Relaxed crystal structures

TeS2 (R-3m), relaxed in r2SCAN+rVV10:
{"group": "R-3m", "cell": {"a": 3.794, "c": 18.003}, "sites": [["Te", "3a", 0, 0, 0], ["S", "6c", 0, 0, 0.2475]]}
